Relaxed structures: P-421m AgYTe2(100) on I-4 BAsO4(100)

1 cell of AgYTe2(100) on 1 of BAsO4(100), with [001] along [010]; the film is strained by −4.0% and −4.5% in the plane and +4.8% along its normal. The learned potential PET-MAD placed the film on the substrate, for up to three pairs of terminations. DFT then relaxed up to 6 Å on each side of the interface, with the rest of the substrate held and the rest of the film rigid, and the same atoms of each slab alone.

The interface (7 Ag, 9 As, 9 B, 36 O, 14 Te and 7 Y atoms), relaxed in r2SCAN+rVV10:
82
Lattice="4.4472 0 0 0 6.8046 0 0 0 60.48" pbc="T T F"
O 2.957 4.058 6.755
O 0.923 5.933 7.446
As 2.28 4.945 7.894
B 0.138 6.535 8.39
O 3.295 6.198 8.639
O 0.7 0.785 9.098
O 1.547 4.258 9.294
O 3.2 2.603 9.575
As 4.418 1.728 10.326
B 2.213 3.441 10.277
O 1.208 2.638 11.009
O 2.947 4.206 11.302
O 3.715 0.8 11.544
O 0.993 6.006 11.809
B 0 0 12.536
As 2.224 5.103 12.536
O 3.455 6.006 13.27
O 0.734 0.798 13.528
O 1.49 4.2 13.768
O 3.216 2.604 14.026
As 0 1.701 14.76
B 2.224 3.402 14.76
O 1.232 2.604 15.493
O 2.957 4.2 15.752
O 3.714 0.798 15.991
O 0.992 6.006 16.25
B 0 0 16.983
As 2.224 5.103 16.983
O 3.455 6.006 17.717
O 0.734 0.798 17.975
O 1.49 4.2 18.215
O 3.216 2.604 18.473
As 0 1.701 19.207
B 2.224 3.402 19.207
O 1.232 2.604 19.94
O 2.957 4.2 20.199
O 3.714 0.798 20.438
O 0.992 6.006 20.697
As 2.219 5.101 21.425
B 4.443 6.804 21.424
O 3.448 6.002 22.151
O 0.715 0.82 22.409
O 1.471 4.218 22.655
O 3.179 2.62 22.979
As 4.429 1.708 23.641
B 2.168 3.438 23.693
O 1.171 2.628 24.395
O 2.843 4.255 24.68
O 3.772 0.706 24.828
O 1.371 6.486 25.463
B 0.054 0.043 25.878
As 2.318 5.172 26.01
O 3.801 5.8 26.507
O 1.726 4.401 27.327
Te 4.42 1.656 27.723
Y 2.178 3.201 29.091
Ag 3.627 0.235 29.85
Te 4.377 4.572 30.741
Te 1.822 1.35 31.635
Ag 3.203 3.282 33.114
Y 4.022 6.596 33.059
Te 1.834 5.204 34.604
Te 4.413 1.802 35.295
Y 2.23 3.211 36.815
Ag 3.093 6.616 36.814
Te 4.413 4.623 38.331
Te 1.837 1.22 39.031
Ag 3.157 3.213 40.549
Y 4.016 6.613 40.549
Te 1.834 5.204 42.068
Te 4.413 1.802 42.759
Y 2.23 3.211 44.279
Ag 3.093 6.616 44.279
Te 4.413 4.623 45.796
Te 1.837 1.22 46.495
Ag 3.225 3.147 47.962
Y 4.042 6.654 48.026
Te 1.846 5.106 49.438
Te 4.2 1.784 50.356
Ag 3.923 5.978 51.253
Y 1.955 3.386 51.859
Te 4.168 4.475 53.499

The strained slab of P-421m AgYTe2(100) alone (7 Ag, 14 Te and 7 Y atoms), relaxed in r2SCAN+rVV10:
28
Lattice="4.4472 0 0 0 6.8046 0 0 0 40.32" pbc="T T F"
Te 3.954 2.183 7.17
Y 1.74 3.283 8.833
Ag 3.729 0.695 9.416
Te 3.989 4.893 10.315
Te 1.625 1.554 11.26
Y 3.816 0.003 12.676
Ag 2.987 3.515 12.728
Te 1.615 5.443 14.216
Te 4.194 2.041 14.907
Ag 2.875 0.05 16.427
Y 2.011 3.45 16.427
Te 4.194 4.862 17.944
Te 1.619 1.459 18.643
Y 3.797 0.048 20.161
Ag 2.938 3.452 20.161
Te 1.615 5.443 21.681
Te 4.194 2.041 22.372
Ag 2.875 0.05 23.891
Y 2.011 3.45 23.892
Te 4.194 4.862 25.408
Te 1.619 1.459 26.108
Y 3.824 0.088 27.639
Ag 3.006 3.385 27.574
Te 1.628 5.345 29.051
Te 3.982 2.023 29.968
Ag 3.704 6.217 30.866
Y 1.736 3.625 31.471
Te 3.95 4.714 33.112
